Relaxed point defects in Cu2Ga2Se3S (C2)

Each is one defect in a periodic cell, named by the atoms that it adds and removes. Nearby atoms may have rearranged, and its site needn't be the most stable one. Unless it was free, the lattice is the bulk crystal's, which may come from another functional.

One Cu vacancy (Cu15Ga16S8Se24), relaxed in r2SCAN:
63
Lattice="0 11.0871 0 -9.7392 -5.5436 -4.9982 -4.9871 5.5436 9.8614" pbc="T T T"
Se -9.744 4.131 -4.983
Ga -9.22 -2.859 -3.122
Ga -9.16 2.725 -3.066
S -4.869 -1.403 -2.493
S -10.985 1.373 -2.529
S -4.874 4.142 -2.499
S -10.978 6.918 -2.512
Ga -6.689 -0.074 -1.908
Ga -6.723 5.435 -1.901
Se -8.567 -1.442 -1.248
Se -2.452 1.338 -1.211
Se -8.647 4.187 -1.241
Se -2.447 6.888 -1.218
Cu -10.418 0.037 -0.78
Cu -4.312 2.807 -0.749
Cu -4.308 8.35 -0.739
Se -12.142 4.16 -0.075
Se -6.129 1.37 -0.032
Se -6.129 6.911 -0.042
Cu -7.946 2.854 0.629
Cu -1.809 5.584 0.722
Cu -7.983 8.311 0.711
Cu -1.808 11.141 0.75
Se -9.819 6.814 1.078
Se -9.785 1.353 1.153
Se -3.674 4.123 1.18
Se -3.661 9.649 1.199
Ga -11.699 2.717 1.782
Ga -5.566 5.479 1.837
Ga -11.618 8.217 1.792
Ga -5.55 11.016 1.845
S -7.375 4.146 2.426
S -13.467 6.913 2.381
S -7.37 9.681 2.424
Ga -3.013 2.692 3.032
Ga -9.192 5.509 2.983
Ga -9.179 11.017 3.015
Ga -3.04 8.264 3.113
Se -11.051 4.106 3.678
Se -4.944 6.884 3.716
Se -11.066 9.656 3.676
Se -4.926 12.433 3.712
Cu -12.902 5.582 4.128
Cu -12.924 0.034 4.166
Cu -6.79 2.81 4.164
Cu -6.799 8.354 4.175
Se -14.719 4.149 4.856
Se -2.494 4.136 4.933
Se -8.613 6.91 4.894
Se -8.606 12.455 4.895
Cu -10.425 2.808 5.619
Cu -10.429 8.351 5.615
Cu -4.244 11.087 5.626
Cu -4.303 5.579 5.652
Se -6.162 4.108 6.113
Se -12.286 6.883 6.08
Se -6.149 9.663 6.108
Se -12.281 12.435 6.09
Ga -8.049 5.476 6.77
Ga -8.048 11.012 6.772
S -3.747 6.905 7.408
Ga -5.552 8.246 7.987
Ga -5.531 13.785 7.99
